Relaxed structures from a DFT study of the aqueous oxidation of the Ge-Ge bond of GeH2(GeH3)-GeH3 (a cluster model of germanium) by H2O2 with H3O⁺; 3 further explicit waters, its parts already together, one-step oxidation

They can include metastable forms and fragments. Learned potentials proposed many of the starting structures.

The reactants' complex (3 Ge, 19 H and 6 O atoms, charge +1, singlet), relaxed in B3LYP-D4 in a continuum of water:
28
pbc="F F F"
Ge -1.512 2.487 -1.245
Ge 0.596 1.894 -0.175
Ge 2.176 1.105 -1.854
O -2.647 -0.033 1.508
O -3.061 -0.557 0.238
O 2.931 -1.014 1.102
O -0.824 -1.476 -1.089
O -0.759 -1.569 2.799
O 0.707 -2.293 0.865
H -1.916 1.418 -2.28
H -2.654 2.614 -0.212
H -1.376 3.839 -1.977
H 0.366 0.804 0.892
H 1.173 3.132 0.547
H 1.653 -0.198 -2.496
H 3.572 0.819 -1.262
H 2.334 2.155 -2.974
H -2.402 0.891 1.31
H -2.215 -0.854 -0.186
H 1.587 -1.774 0.92
H 2.729 -0.087 1.314
H 3.431 -0.967 0.27
H -1.097 -2.194 -1.684
H -0.421 -0.805 -1.666
H -1.459 -1.021 2.369
H -1.228 -2.305 3.224
H 0.19 -1.98 0.055
H 0.127 -2.031 1.687

The products' complex (3 Ge, 19 H and 6 O atoms, charge +1, singlet), relaxed in B3LYP-D4 in a continuum of water:
28
pbc="F F F"
Ge 0.515 2.442 -2.124
Ge -0.813 0.4 -2.021
Ge -2.826 0.869 0.496
O 1.461 -2.758 -0.539
O -1.295 0.165 -0.244
O 0.885 0.857 1.322
O 2.735 -0.397 -0.298
O 0.303 -1.241 2.967
O -0.644 -2.117 0.736
H 2.001 2.137 -1.863
H 0.001 3.418 -1.05
H 0.371 3.09 -3.514
H -2.151 0.476 -2.783
H -0.061 -0.899 -2.352
H -2.726 2.392 0.336
H -4.007 0.272 -0.283
H -2.763 0.406 1.956
H 1.987 -3.431 -0.079
H -0.943 -1.235 0.302
H 0.08 0.734 0.762
H 0.946 1.808 1.496
H 2.125 0.118 0.284
H 1.994 -1.917 -0.488
H 2.75 0.098 -1.132
H -0.364 -1.042 3.644
H 0.558 -0.368 2.579
H -0.321 -1.851 1.67
H 0.2 -2.427 0.218
